Relaxed structures: In0.1875Al0.0625Ga0.75As/Al0.0625Ga0.9375As on GaAs(001)

Each layer is strained to the substrate's lattice, and an alloy is one quasirandom cell.

A superlattice of the two layers (Al3As48Ga40In5), relaxed in r2SCAN:
96
Lattice="7.9917 0 0 0 7.9917 0 0 0 34.3909" pbc="T T T"
Ga 3.971 0.021 0.747
Ga 0.029 3.975 0.732
Ga 3.98 3.978 0.701
In 0.027 0.016 0.753
As 5.981 3.908 2.083
As 5.897 0.101 2.208
As 2.027 3.993 2.18
As 2.095 7.989 2.307
Ga 5.951 2.043 3.649
Ga 2.035 2.032 3.662
Ga 2.049 5.955 3.667
In 5.963 5.963 3.65
As 7.985 2.097 5.015
As 3.996 2.018 5.14
As 0.099 5.897 5.103
As 3.917 5.99 5.224
In 0.01 0.023 6.573
Ga 3.979 0.024 6.598
Al 0.015 3.977 6.569
Ga 3.984 3.986 6.59
As 2.007 3.98 8.003
As 5.985 3.994 7.984
As 2.083 0.01 8.116
As 5.903 0.001 8.096
Ga 2.032 2.032 9.459
Ga 5.954 2.033 9.46
Ga 2.033 5.955 9.46
Ga 5.956 5.957 9.46
As 0.009 2.084 10.796
As 0 5.902 10.817
As 3.979 2.02 10.919
As 3.994 5.974 10.939
In 0.021 0.01 12.327
Ga 3.977 0.015 12.333
Ga 0.021 3.979 12.313
Ga 3.983 3.984 12.364
As 6.01 3.911 13.713
As 5.901 0.093 13.794
As 1.992 3.995 13.797
As 2.09 7.985 13.88
Ga 5.977 2.025 15.249
Ga 2.012 2.016 15.253
Ga 2.018 5.97 15.263
In 5.984 5.974 15.263
As 3.994 2.025 16.694
As 7.991 1.995 16.66
As 0.099 5.995 16.757
As 3.907 5.974 16.788
Al 0.018 0.021 18.119
Ga 3.977 0.024 18.125
Ga 0.018 3.973 18.119
Ga 3.977 3.976 18.165
As 5.996 0.004 19.516
As 6.003 3.992 19.532
As 1.994 0.025 19.556
As 1.987 3.973 19.572
Ga 5.995 1.995 20.949
Ga 1.996 5.997 20.949
Ga 5.995 5.997 20.939
Ga 1.996 1.995 20.991
As 4.006 1.998 22.375
As 7.982 1.995 22.379
As 3.998 5.993 22.359
As 7.989 5.996 22.361
Ga 3.999 3.998 23.78
Ga 7.988 3.999 23.78
Ga 3.999 7.988 23.78
Ga 7.988 7.988 23.78
As 1.998 3.996 25.19
As 5.993 3.997 25.194
As 1.995 7.99 25.187
As 5.995 7.989 25.191
Ga 1.995 1.996 26.602
Ga 5.995 1.996 26.602
Ga 1.996 5.994 26.601
Ga 5.995 5.994 26.601
As 3.996 1.988 28.011
As 7.99 1.994 28.023
As 3.998 6.002 28.006
As 7.989 5.996 28.018
Ga 3.999 3.998 29.397
Ga 7.988 3.998 29.43
Ga 3.999 7.987 29.439
Al 7.987 7.987 29.437
As 2.019 4.006 30.812
As 5.972 3.996 30.83
As 1.995 7.98 30.844
As 5.996 7.988 30.862
Ga 2.014 2.011 32.214
Ga 5.974 2.01 32.26
Ga 2.016 5.979 32.261
Ga 5.975 5.978 32.268
As 0.022 2.082 33.601
As 0.004 5.905 33.641
As 3.969 1.99 33.674
As 3.992 6.003 33.715
